Relaxed surfaces of LiCu6Al3 (P21/m)

Miller indices refer to the conventional cell with roughly a = 7.1 Å, b = 4.3 Å, c = 9.2 Å, beta = 111.6°. A slab's termination, or an adsorbate's site, needn't be the most stable one. Unless it was free, the lattice is the bulk crystal's, which may come from another functional.

A (010) slab (12 Al, 24 Cu and 4 Li atoms), relaxed in RPBE:
40
Lattice="7.1249 0 0 3.5286 8.7079 0 0 0 20.5799" pbc="T T F"
Li 4.761 5.015 6.653
Al 2.597 3.186 6.954
Al 6.906 6.797 6.963
Cu 3.027 0.626 7.075
Cu 7.616 1.583 7.14
Cu 5.129 2.329 7.075
Cu 7.352 4.186 7.082
Cu 9.364 5.886 7.066
Cu 4.435 7.685 7.097
Al 9.113 8.511 7.059
Cu 3.326 4.554 9.126
Cu 5.484 6.361 9.146
Al 1.544 0.242 9.204
Al 3.794 1.971 9.206
Cu 1.234 2.858 9.244
Li 5.897 3.692 9.173
Al 8.009 5.443 9.223
Cu 2.993 7.143 9.212
Cu 6.215 1.086 9.274
Cu 7.633 8.077 9.255
Cu 3.021 0.631 11.325
Cu 9.419 5.85 11.336
Cu 4.438 7.622 11.306
Cu 7.661 1.565 11.368
Cu 5.17 2.347 11.433
Al 2.644 3.265 11.357
Li 4.757 5.016 11.407
Al 6.859 6.737 11.374
Al 9.11 8.466 11.376
Cu 7.327 4.154 11.454
Cu 3.037 7.125 13.44
Al 1.54 0.197 13.521
Cu 6.218 1.023 13.483
Cu 1.29 2.822 13.514
Cu 3.301 4.522 13.498
Cu 5.525 6.379 13.505
Cu 7.627 8.082 13.505
Al 3.747 1.911 13.617
Al 8.057 5.522 13.626
Li 5.892 3.693 13.927

A (010) slab with S added as an adsorbate (12 Al, 24 Cu, 4 Li and 1 S atoms), relaxed in RPBE with the first 20 atoms held:
41
Lattice="7.1249 0 0 3.5286 8.7079 0 0 0 20.5799" pbc="T T F"
Li 4.761 5.015 5.403
Al 2.597 3.186 5.704
Al 6.906 6.797 5.713
Cu 3.027 0.626 5.825
Cu 5.129 2.329 5.825
Cu 7.352 4.186 5.832
Cu 9.364 5.886 5.816
Cu 4.435 7.685 5.847
Al 9.113 8.511 5.809
Cu 7.616 1.583 5.89
Li 5.897 3.692 7.923
Cu 3.326 4.554 7.876
Cu 5.484 6.361 7.896
Al 1.544 0.242 7.954
Cu 6.215 1.086 8.024
Al 3.794 1.971 7.956
Cu 1.234 2.858 7.994
Al 8.009 5.443 7.973
Cu 2.993 7.143 7.962
Cu 7.633 8.077 8.005
Cu 3.051 0.63 10.042
Cu 4.432 7.636 10.02
Cu 7.67 1.595 10.133
Al 2.606 3.249 10.132
Cu 9.393 5.83 10.13
Al 6.838 6.739 10.125
Al 9.118 8.479 10.103
Cu 5.192 2.37 10.162
Cu 7.31 4.18 10.234
Li 4.733 5.008 10.176
Al 1.547 0.22 12.223
Cu 6.201 1.051 12.209
Cu 3.291 4.558 12.24
Cu 5.452 6.437 12.207
Cu 3.026 7.197 12.16
Cu 7.605 8.177 12.222
Al 3.761 1.958 12.313
Cu 1.255 2.756 12.35
Al 8.033 5.725 12.439
Li 5.9 3.758 12.972
S 7.992 4.199 14.072

A (010) slab with S added as an adsorbate (12 Al, 24 Cu, 4 Li and 1 S atoms), relaxed in RPBE with the first 20 atoms held:
41
Lattice="7.1249 0 0 3.5286 8.7079 0 0 0 20.5799" pbc="T T F"
Li 4.761 5.015 5.403
Al 2.597 3.186 5.704
Al 6.906 6.797 5.713
Cu 3.027 0.626 5.825
Cu 5.129 2.329 5.825
Cu 7.352 4.186 5.832
Cu 9.364 5.886 5.816
Cu 4.435 7.685 5.847
Al 9.113 8.511 5.809
Cu 7.616 1.583 5.89
Li 5.897 3.692 7.923
Cu 3.326 4.554 7.876
Cu 5.484 6.361 7.896
Al 1.544 0.242 7.954
Cu 6.215 1.086 8.024
Al 3.794 1.971 7.956
Cu 1.234 2.858 7.994
Al 8.009 5.443 7.973
Cu 2.993 7.143 7.962
Cu 7.633 8.077 8.005
Cu 4.456 7.592 10.028
Cu 3.088 0.646 10.107
Cu 7.668 1.56 10.1
Al 2.634 3.29 10.087
Cu 9.393 5.857 10.077
Al 9.14 8.484 10.134
Cu 5.166 2.362 10.22
Cu 7.299 4.165 10.244
Li 4.77 5.019 10.177
Al 6.876 6.774 10.172
Al 1.599 0.114 12.194
Cu 6.396 1.03 12.232
Cu 1.24 2.855 12.232
Cu 3.278 4.553 12.218
Cu 3.08 7.09 12.155
Cu 5.546 6.308 12.291
Al 3.598 2.002 12.378
Al 8.046 5.518 12.412
Cu 7.703 8.116 12.352
Li 5.838 3.58 13.08
S 5.019 1.317 13.995
